Relaxed structures from a DFT study of the hcp Ru(0001) / D022 Al3Ta(112) junction

They can include metastable forms and reference structures, such as a clean host or a free molecule. Learned potentials proposed many of the starting structures, and made any amorphous part.

The stack (45 Al, 65 Ru and 15 Ta atoms), relaxed in r2SCAN under constraints:
125
Lattice="7.2805 0 0 2.7259 11.2937 0 0 0 33" pbc="T T F"
Ru 3.133 0.581 6.5
Ru 0.543 1.45 6.5
Ru 5.233 2.318 6.5
Ru 2.642 3.187 6.5
Ru 7.332 4.056 6.5
Ru 4.742 4.925 6.5
Ru 2.151 5.793 6.5
Ru 6.841 6.662 6.5
Ru 4.251 7.531 6.5
Ru 8.941 8.4 6.5
Ru 6.35 9.268 6.5
Ru 3.76 10.137 6.5
Ru 8.45 11.006 6.5
Ru 4.683 0.867 8.632
Ru 2.093 1.736 8.632
Ru 6.783 2.604 8.632
Ru 4.192 3.473 8.632
Ru 1.602 4.342 8.632
Ru 6.292 5.211 8.632
Ru 3.701 6.079 8.632
Ru 8.391 6.948 8.632
Ru 5.801 7.817 8.632
Ru 3.21 8.686 8.632
Ru 7.9 9.554 8.632
Ru 5.31 10.423 8.632
Ru 10 11.292 8.632
Ru 3.146 0.588 10.765
Ru 0.55 1.456 10.761
Ru 5.223 2.315 10.766
Ru 2.652 3.201 10.767
Ru 7.334 4.067 10.762
Ru 4.753 4.926 10.778
Ru 2.16 5.796 10.773
Ru 6.848 6.673 10.767
Ru 4.248 7.533 10.765
Ru 8.944 8.408 10.779
Ru 6.35 9.272 10.773
Ru 3.769 10.132 10.769
Ru 8.442 11.008 10.762
Ru 4.681 0.852 12.926
Ru 2.138 1.753 12.878
Ru 6.765 2.627 12.855
Ru 4.208 3.477 12.925
Ru 1.59 4.343 12.898
Ru 6.323 5.232 12.877
Ru 3.717 6.063 12.893
Ru 8.416 6.96 12.9
Ru 5.786 7.825 12.915
Ru 3.229 8.688 12.912
Ru 7.884 9.558 12.915
Ru 5.313 10.449 12.884
Ru 9.993 11.279 12.86
Ru 0.571 1.469 14.812
Ru 5.277 2.279 14.999
Ru 2.661 3.242 15.032
Ru 4.82 4.904 15.038
Ru 2.18 5.752 14.982
Ru 6.91 6.75 14.981
Ru 4.214 7.494 14.989
Ru 8.951 8.409 15.032
Ru 6.278 9.267 15.02
Ru 3.76 10.178 15.001
Ru 8.517 10.981 15.028
Ru 3.142 0.655 15.106
Ru 7.283 4.051 15.052
Al 1.854 6.993 17.148
Al 5.18 10.661 17.139
Al 5.842 3.367 17.192
Al 1.244 4.196 17.219
Al 2.476 9.847 17.222
Al 5.049 0.485 17.255
Ta 0.448 1.316 17.275
Al 3.162 2.28 17.288
Ta 3.775 5.149 17.329
Al 6.443 6.033 17.294
Ta 7.196 8.812 17.338
Al 4.576 8.001 17.365
Al 6.795 0.26 19.549
Al 2.195 1.204 19.549
Ta 4.847 2.175 19.535
Al 7.502 3.105 19.545
Al 2.862 4.026 19.58
Al 5.523 4.99 19.58
Ta 8.191 5.917 19.555
Al 3.545 6.872 19.585
Al 6.208 7.781 19.595
Al 8.873 8.745 19.574
Ta 4.236 9.699 19.559
Al 6.887 10.616 19.56
Al 6.564 2.007 21.848
Ta 1.929 2.942 21.849
Al 1.242 0.131 21.859
Al 3.908 1.066 21.854
Al 4.58 3.888 21.868
Al 7.241 4.826 21.862
Al 2.617 5.77 21.861
Ta 5.268 6.712 21.868
Al 7.92 7.654 21.867
Al 3.295 8.6 21.864
Al 5.955 9.54 21.862
Ta 8.603 10.481 21.856
Al 5.616 0.92 24.16
Al 0.993 1.864 24.157
Al 3.649 2.808 24.155
Ta 6.301 3.746 24.157
Al 1.671 4.684 24.16
Al 4.328 5.628 24.157
Al 6.985 6.572 24.155
Ta 2.356 7.511 24.157
Al 5.007 8.449 24.16
Al 7.664 9.393 24.157
Al 3.04 10.337 24.155
Ta 5.691 11.275 24.157
Ta 7.317 0.766 26.443
Al 2.688 1.704 26.446
Al 5.345 2.648 26.443
Al 8.002 3.592 26.441
Ta 3.372 4.53 26.443
Al 6.024 5.468 26.446
Al 8.68 6.412 26.443
Al 4.057 7.356 26.441
Ta 6.708 8.295 26.443
Al 9.359 9.233 26.446
Al 4.735 10.177 26.443
Al 7.392 11.121 26.441

The stack (45 Al, 65 Ru and 15 Ta atoms), relaxed in r2SCAN under constraints:
125
Lattice="7.2805 0 0 2.7259 11.2937 0 0 0 33" pbc="T T F"
Ru 3.133 0.581 6.5
Ru 0.543 1.45 6.5
Ru 5.233 2.318 6.5
Ru 2.642 3.187 6.5
Ru 7.332 4.056 6.5
Ru 4.742 4.925 6.5
Ru 2.151 5.793 6.5
Ru 6.841 6.662 6.5
Ru 4.251 7.531 6.5
Ru 8.941 8.4 6.5
Ru 6.35 9.268 6.5
Ru 3.76 10.137 6.5
Ru 8.45 11.006 6.5
Ru 4.683 0.867 8.632
Ru 2.093 1.736 8.632
Ru 6.783 2.604 8.632
Ru 4.192 3.473 8.632
Ru 1.602 4.342 8.632
Ru 6.292 5.211 8.632
Ru 3.701 6.079 8.632
Ru 8.391 6.948 8.632
Ru 5.801 7.817 8.632
Ru 3.21 8.686 8.632
Ru 7.9 9.554 8.632
Ru 5.31 10.423 8.632
Ru 10 11.292 8.632
Ru 3.139 0.59 10.778
Ru 0.54 1.451 10.773
Ru 5.242 2.313 10.765
Ru 2.634 3.191 10.762
Ru 7.348 4.062 10.758
Ru 4.741 4.928 10.761
Ru 2.14 5.793 10.773
Ru 6.854 6.682 10.768
Ru 4.252 7.54 10.762
Ru 8.95 8.399 10.779
Ru 6.36 9.274 10.774
Ru 3.767 10.148 10.765
Ru 8.446 11.005 10.766
Ru 7.264 0.001 12.909
Ru 4.708 0.87 12.912
Ru 2.07 1.742 12.912
Ru 6.788 2.631 12.876
Ru 4.185 3.45 12.864
Ru 1.606 4.333 12.93
Ru 6.326 5.23 12.858
Ru 3.681 6.102 12.863
Ru 8.401 6.95 12.946
Ru 5.794 7.823 12.894
Ru 3.243 8.705 12.882
Ru 7.911 9.538 12.904
Ru 5.332 10.434 12.902
Ru 4.759 4.929 14.805
Ru 3.146 0.598 14.985
Ru 0.48 1.456 15.029
Ru 5.259 2.356 15.046
Ru 2.699 3.144 15.03
Ru 7.326 4.129 15.012
Ru 6.833 6.692 15.046
Ru 4.228 7.514 15.012
Ru 9.04 8.389 15.028
Ru 6.373 9.235 15.028
Ru 3.839 10.223 15.002
Ru 8.423 10.961 14.977
Ru 2.154 5.748 15.09
Al 6.125 10.599 17.143
Al 4.027 2.083 17.225
Al 6.721 2.938 17.153
Al 2.816 6.926 17.174
Al 5.513 7.727 17.212
Al 6.109 0.245 17.333
Ta 1.485 1.144 17.325
Al 2.088 4.023 17.273
Ta 4.8 4.945 17.274
Al 7.485 5.823 17.279
Ta 8.059 8.767 17.332
Al 3.413 9.56 17.328
Al 5.041 3.181 19.543
Ta 7.689 4.116 19.531
Al 3.061 5.082 19.549
Al 5.739 6.026 19.547
Ta 4.352 0.365 19.551
Al 7.021 1.304 19.582
Al 2.398 2.265 19.573
Al 8.379 6.967 19.57
Ta 3.75 7.889 19.567
Al 6.389 8.836 19.569
Al 9.059 9.795 19.593
Al 4.435 10.707 19.576
Ta 3.33 3.345 21.846
Al 5.974 4.281 21.846
Al 2.641 0.517 21.856
Al 5.298 1.461 21.86
Al 0.681 2.401 21.868
Al 1.35 5.219 21.854
Al 4.015 6.157 21.858
Ta 6.662 7.101 21.854
Al 2.032 8.043 21.863
Al 4.693 8.985 21.865
Al 7.347 9.925 21.866
Ta 2.717 10.871 21.865
Al 0.932 0.66 24.156
Al 3.589 1.604 24.158
Ta 6.24 2.543 24.156
Al 1.61 3.481 24.153
Al 4.267 4.425 24.156
Al 6.924 5.369 24.158
Ta 2.295 6.307 24.156
Al 4.946 7.245 24.153
Al 7.603 8.19 24.156
Al 2.979 9.134 24.158
Ta 5.63 10.072 24.156
Al 8.281 11.01 24.153
Al 6.517 0.82 26.444
Ta 1.887 1.759 26.442
Al 4.539 2.697 26.439
Al 7.195 3.641 26.442
Al 2.572 4.585 26.444
Ta 5.223 5.523 26.442
Al 7.874 6.461 26.439
Al 3.25 7.405 26.442
Al 5.907 8.349 26.444
Ta 8.558 9.288 26.442
Al 3.929 10.226 26.439
Al 6.586 11.17 26.442

One of the parted halves (65 Ru atoms), relaxed in r2SCAN with the first 26 atoms held:
65
Lattice="7.2805 0 0 2.7259 11.2937 0 0 0 33" pbc="T T F"
Ru 3.133 0.581 6.5
Ru 0.543 1.45 6.5
Ru 5.233 2.318 6.5
Ru 2.642 3.187 6.5
Ru 7.332 4.056 6.5
Ru 4.742 4.925 6.5
Ru 2.151 5.793 6.5
Ru 6.841 6.662 6.5
Ru 4.251 7.531 6.5
Ru 8.941 8.4 6.5
Ru 6.35 9.268 6.5
Ru 3.76 10.137 6.5
Ru 8.45 11.006 6.5
Ru 4.683 0.867 8.632
Ru 2.093 1.736 8.632
Ru 6.783 2.604 8.632
Ru 4.192 3.473 8.632
Ru 1.602 4.342 8.632
Ru 6.292 5.211 8.632
Ru 3.701 6.079 8.632
Ru 8.391 6.948 8.632
Ru 5.801 7.817 8.632
Ru 3.21 8.686 8.632
Ru 7.9 9.554 8.632
Ru 5.31 10.423 8.632
Ru 10 11.292 8.632
Ru 3.137 0.585 10.765
Ru 0.546 1.454 10.765
Ru 5.236 2.323 10.765
Ru 2.645 3.191 10.765
Ru 7.336 4.06 10.765
Ru 4.745 4.929 10.765
Ru 2.154 5.798 10.765
Ru 6.844 6.666 10.765
Ru 4.254 7.535 10.765
Ru 8.944 8.404 10.765
Ru 6.353 9.273 10.765
Ru 3.763 10.141 10.765
Ru 8.453 11.01 10.765
Ru 7.276 -0.001 12.915
Ru 4.686 0.868 12.915
Ru 2.095 1.737 12.915
Ru 6.785 2.605 12.915
Ru 4.195 3.474 12.915
Ru 1.604 4.343 12.915
Ru 6.294 5.212 12.915
Ru 3.704 6.081 12.915
Ru 8.394 6.949 12.916
Ru 5.802 7.818 12.915
Ru 3.213 8.687 12.916
Ru 7.902 9.555 12.915
Ru 5.313 10.424 12.915
Ru 3.149 0.585 14.966
Ru 0.556 1.453 14.967
Ru 5.248 2.323 14.966
Ru 2.656 3.19 14.967
Ru 7.347 4.06 14.967
Ru 4.757 4.928 14.966
Ru 2.164 5.797 14.966
Ru 6.855 6.666 14.966
Ru 4.265 7.535 14.967
Ru 8.957 8.403 14.966
Ru 6.364 9.272 14.967
Ru 3.775 10.141 14.966
Ru 8.462 11.009 14.966

One of the parted halves (45 Al and 15 Ta atoms), relaxed in r2SCAN with the first 24 atoms held:
60
Lattice="7.2805 0 0 2.7259 11.2937 0 0 0 33" pbc="T T F"
Al 5.616 0.92 24.16
Al 0.993 1.864 24.157
Al 3.649 2.808 24.155
Ta 6.301 3.746 24.157
Al 1.671 4.684 24.16
Al 4.328 5.628 24.157
Al 6.985 6.572 24.155
Ta 2.356 7.511 24.157
Al 5.007 8.449 24.16
Al 7.664 9.393 24.157
Al 3.04 10.337 24.155
Ta 5.691 11.275 24.157
Ta 7.317 0.766 26.443
Al 2.688 1.704 26.446
Al 5.345 2.648 26.443
Al 8.002 3.592 26.441
Ta 3.372 4.53 26.443
Al 6.024 5.468 26.446
Al 8.68 6.412 26.443
Al 4.057 7.356 26.441
Ta 6.708 8.295 26.443
Al 9.359 9.233 26.446
Al 4.735 10.177 26.443
Al 7.392 11.121 26.441
Al 5.795 3.26 17.047
Al 1.85 7.025 17.049
Al 5.186 10.789 17.049
Al 5.147 0.417 17.257
Al 3.112 2.384 17.268
Al 1.202 4.181 17.258
Al 6.447 6.148 17.267
Al 4.537 7.946 17.257
Al 2.502 9.913 17.268
Ta 0.461 1.355 17.372
Ta 3.797 5.12 17.372
Ta 7.132 8.884 17.372
Al 2.183 1.209 19.546
Al 7.481 3.095 19.55
Al 5.518 4.973 19.546
Al 8.853 8.738 19.547
Al 6.872 10.624 19.55
Al 6.788 0.249 19.578
Ta 4.836 2.158 19.556
Al 2.843 4.014 19.578
Ta 8.171 5.922 19.556
Al 3.535 6.859 19.55
Al 6.177 7.776 19.576
Ta 4.226 9.686 19.556
Al 3.893 1.06 21.848
Al 7.229 4.825 21.849
Al 3.284 8.59 21.849
Al 1.241 0.126 21.859
Al 6.556 2.009 21.854
Ta 1.927 2.949 21.872
Al 4.577 3.891 21.859
Al 2.611 5.773 21.854
Ta 5.262 6.713 21.872
Al 7.912 7.656 21.859
Al 5.946 9.537 21.854
Ta 8.597 10.478 21.872
